Relaxed surfaces of Fe3Co4Al (P4/mmm)

Miller indices refer to the conventional cell with roughly a = 4.0 Å, c = 5.7 Å. A slab's termination, or an adsorbate's site, needn't be the most stable one. Unless it was free, the lattice is the bulk crystal's, which may come from another functional.

A (312) slab with CO2H added as an adsorbate (8 Al, 1 C, 32 Co, 24 Fe, 1 H and 2 O atoms, net moment 121.8 μB), relaxed in r2SCAN with the first 32 atoms held:
68
Lattice="8.0309 0 0 0.0117 9.8334 0 0 0 22.2759" pbc="T T F"
Co 5.997 0.801 5.943
Al 2.01 3.185 5.852
Fe 6.024 3.19 5.917
Co 5.965 5.672 5.94
Fe 2.034 8.11 5.935
Co 2.029 0.725 5.972
Co 2.119 5.642 5.969
Fe 6.016 8.14 5.958
Fe 0.003 1.642 6.926
Al 0.018 6.557 6.921
Fe 4.04 6.595 6.923
Fe 4.008 1.67 6.978
Co 4.04 4.144 6.954
Co 8.009 4.081 6.989
Co 0.029 9.047 6.961
Co 4.007 9.025 6.955
Fe 6.02 4.921 8.15
Co 2.029 7.388 8.144
Fe 2.003 0.002 8.156
Al 6.025 0.004 8.191
Co 1.977 2.435 8.19
Co 6.051 2.475 8.151
Fe 2.016 4.912 8.167
Co 6.031 7.362 8.171
Co 0.023 0.845 9.287
Co 3.985 0.809 9.319
Al 4.013 3.292 9.292
Fe 8.03 3.288 9.285
Co 8.013 5.727 9.314
Co 4.045 5.768 9.281
Fe 0.01 8.193 9.302
Fe 4.024 8.193 9.295
Fe 1.999 1.633 10.483
Fe 6.02 1.636 10.476
Co 1.979 4.063 10.494
Co 6.046 4.105 10.462
Al 2.009 6.537 10.485
Fe 6.03 6.54 10.493
Co 2.04 9.017 10.454
Co 6.004 8.981 10.487
Al 8.022 0.001 11.592
Co 3.998 2.449 11.625
Co 8.031 2.464 11.62
Fe 4.01 4.923 11.603
Fe 8.033 4.907 11.644
Co 4.047 7.394 11.586
Co 8.007 7.353 11.628
Fe 4.019 9.826 11.614
Co 2.035 0.823 12.796
Co 5.978 0.792 12.786
Fe 1.984 3.247 12.82
Al 6.026 3.264 12.845
Co 1.99 5.686 12.828
Co 6.043 5.735 12.796
Fe 2.006 8.167 12.803
Fe 6.024 8.184 12.843
Fe 3.996 1.725 13.828
Co 3.921 4.185 13.795
Co 0.011 9.004 13.834
Co 3.998 9.104 13.804
Fe 8.025 1.638 13.917
Co 0.058 4.171 13.868
Al 4.006 6.644 13.925
Fe 0.016 6.67 13.886
C 8.038 9.72 15.599
O 8.02 1.133 15.837
O 8.04 8.928 16.676
H 8.037 9.504 17.463

A (312) slab with CO2H added as an adsorbate (8 Al, 1 C, 32 Co, 24 Fe, 1 H and 2 O atoms, net moment 121.5 μB), relaxed in r2SCAN with the first 32 atoms held:
68
Lattice="8.0309 0 0 0.0117 9.8334 0 0 0 22.2759" pbc="T T F"
Co 5.997 0.801 5.943
Al 2.01 3.185 5.852
Fe 6.024 3.19 5.917
Co 5.965 5.672 5.94
Fe 2.034 8.11 5.935
Co 2.029 0.725 5.972
Co 2.119 5.642 5.969
Fe 6.016 8.14 5.958
Fe 0.003 1.642 6.926
Al 0.018 6.557 6.921
Fe 4.04 6.595 6.923
Fe 4.008 1.67 6.978
Co 4.04 4.144 6.954
Co 8.009 4.081 6.989
Co 0.029 9.047 6.961
Co 4.007 9.025 6.955
Fe 6.02 4.921 8.15
Co 2.029 7.388 8.144
Fe 2.003 0.002 8.156
Al 6.025 0.004 8.191
Co 1.977 2.435 8.19
Co 6.051 2.475 8.151
Fe 2.016 4.912 8.167
Co 6.031 7.362 8.171
Co 0.023 0.845 9.287
Co 3.985 0.809 9.319
Al 4.013 3.292 9.292
Fe 8.03 3.288 9.285
Co 8.013 5.727 9.314
Co 4.045 5.768 9.281
Fe 0.01 8.193 9.302
Fe 4.024 8.193 9.295
Fe 2.007 1.635 10.482
Fe 6.011 1.635 10.48
Co 1.98 4.063 10.49
Co 6.043 4.105 10.459
Al 2.015 6.537 10.478
Fe 6.025 6.54 10.49
Co 2.044 9.02 10.457
Co 6.002 8.983 10.489
Fe 4.017 0.001 11.629
Co 3.995 2.435 11.643
Co 8.027 2.472 11.6
Fe 4.009 4.914 11.613
Fe 8.034 4.909 11.623
Co 4.047 7.398 11.588
Co 8.009 7.354 11.626
Al 8.033 9.825 11.582
Co 2.028 0.808 12.801
Co 6.003 0.789 12.79
Fe 1.985 3.238 12.833
Al 5.994 3.269 12.845
Co 1.981 5.69 12.814
Co 6.048 5.75 12.788
Fe 2.027 8.168 12.771
Fe 6.025 8.19 12.853
Fe 0.018 1.688 13.802
Co 0.051 4.155 13.831
Co 3.894 4.189 13.798
Co 0.045 9.027 13.834
Fe 3.97 1.713 13.949
Al 4.002 6.639 13.916
Fe 8.036 6.64 13.855
Co 4.027 9.061 13.868
C 4.441 0.025 15.571
O 4.107 1.204 15.859
H 5.382 8.363 16.177
O 5.159 9.24 16.522

A (312) slab with CO2H added as an adsorbate (8 Al, 1 C, 32 Co, 24 Fe, 1 H and 2 O atoms, net moment 122.1 μB), relaxed in r2SCAN with the first 32 atoms held:
68
Lattice="8.0309 0 0 0.0117 9.8334 0 0 0 22.2759" pbc="T T F"
Co 5.997 0.801 5.943
Al 2.01 3.185 5.852
Fe 6.024 3.19 5.917
Co 5.965 5.672 5.94
Fe 2.034 8.11 5.935
Co 2.029 0.725 5.972
Co 2.119 5.642 5.969
Fe 6.016 8.14 5.958
Fe 0.003 1.642 6.926
Al 0.018 6.557 6.921
Fe 4.04 6.595 6.923
Fe 4.008 1.67 6.978
Co 4.04 4.144 6.954
Co 8.009 4.081 6.989
Co 0.029 9.047 6.961
Co 4.007 9.025 6.955
Fe 6.02 4.921 8.15
Co 2.029 7.388 8.144
Fe 2.003 0.002 8.156
Al 6.025 0.004 8.191
Co 1.977 2.435 8.19
Co 6.051 2.475 8.151
Fe 2.016 4.912 8.167
Co 6.031 7.362 8.171
Co 0.023 0.845 9.287
Co 3.985 0.809 9.319
Al 4.013 3.292 9.292
Fe 8.03 3.288 9.285
Co 8.013 5.727 9.314
Co 4.045 5.768 9.281
Fe 0.01 8.193 9.302
Fe 4.024 8.193 9.295
Fe 2 1.632 10.482
Fe 6.019 1.636 10.475
Co 1.977 4.059 10.496
Co 6.047 4.101 10.461
Al 2.011 6.536 10.478
Fe 6.031 6.539 10.487
Co 2.04 9.019 10.453
Co 6.005 8.984 10.485
Al 8.023 0.003 11.586
Co 3.998 2.443 11.628
Co 8.029 2.467 11.628
Fe 4.013 4.919 11.605
Co 4.049 7.392 11.581
Co 8.008 7.353 11.621
Fe 4.02 9.825 11.619
Fe 8.035 4.9 11.655
Co 2.019 0.813 12.816
Co 5.997 0.785 12.805
Fe 1.983 3.253 12.82
Al 6.029 3.279 12.844
Co 1.997 5.694 12.801
Co 6.046 5.752 12.766
Fe 2.018 8.164 12.796
Fe 6.019 8.188 12.832
Fe 3.999 1.716 13.829
Co 3.916 4.173 13.796
Co 0.024 9.005 13.81
Co 4 9.095 13.808
Fe 8.02 1.635 13.908
Co 0.061 4.168 13.948
Fe 0.017 6.644 13.853
Al 4.019 6.631 13.917
O 8.017 1.798 15.872
O 0.032 4.039 15.892
C 0.016 2.913 16.454
H 0.026 2.902 17.551

A (312) slab (8 Al, 32 Co and 24 Fe atoms, net moment 122.5 μB), relaxed in r2SCAN with the first 32 atoms held:
64
Lattice="8.0309 0 0 0.0117 9.8334 0 0 0 22.2759" pbc="T T F"
Co 5.997 0.801 5.943
Al 2.01 3.185 5.852
Fe 6.024 3.19 5.917
Co 5.965 5.672 5.94
Fe 2.034 8.11 5.935
Co 2.029 0.725 5.972
Co 2.119 5.642 5.969
Fe 6.016 8.14 5.958
Fe 0.003 1.642 6.926
Al 0.018 6.557 6.921
Fe 4.04 6.595 6.923
Fe 4.008 1.67 6.978
Co 4.04 4.144 6.954
Co 8.009 4.081 6.989
Co 0.029 9.047 6.961
Co 4.007 9.025 6.955
Fe 6.02 4.921 8.15
Co 2.029 7.388 8.144
Fe 2.003 0.002 8.156
Al 6.025 0.004 8.191
Co 1.977 2.435 8.19
Co 6.051 2.475 8.151
Fe 2.016 4.912 8.167
Co 6.031 7.362 8.171
Co 0.023 0.845 9.287
Co 3.985 0.809 9.319
Al 4.013 3.292 9.292
Fe 8.03 3.288 9.285
Co 8.013 5.727 9.314
Co 4.045 5.768 9.281
Fe 0.01 8.193 9.302
Fe 4.024 8.193 9.295
Fe 2.002 1.634 10.482
Fe 6.015 1.634 10.477
Co 1.98 4.059 10.497
Co 6.044 4.1 10.465
Al 2.013 6.535 10.486
Fe 6.028 6.538 10.493
Co 2.041 9.019 10.459
Co 6.003 8.983 10.491
Co 3.996 2.44 11.634
Co 8.026 2.467 11.609
Fe 0.006 4.907 11.63
Fe 4.01 4.916 11.613
Co 4.05 7.392 11.589
Co 8.006 7.353 11.628
Fe 4.023 9.826 11.622
Al 8.033 9.824 11.585
Co 2.018 0.804 12.823
Co 5.997 0.783 12.818
Co 1.987 5.684 12.826
Co 6.049 5.747 12.792
Fe 2.019 8.159 12.8
Fe 1.984 3.237 12.85
Al 6.005 3.273 12.86
Fe 6.021 8.187 12.851
Fe 0.008 1.686 13.821
Fe 3.988 1.718 13.845
Co 0.057 4.156 13.846
Co 3.902 4.183 13.813
Co 0.027 9.029 13.834
Co 3.996 9.1 13.811
Al 4.016 6.64 13.93
Fe 8.036 6.641 13.865
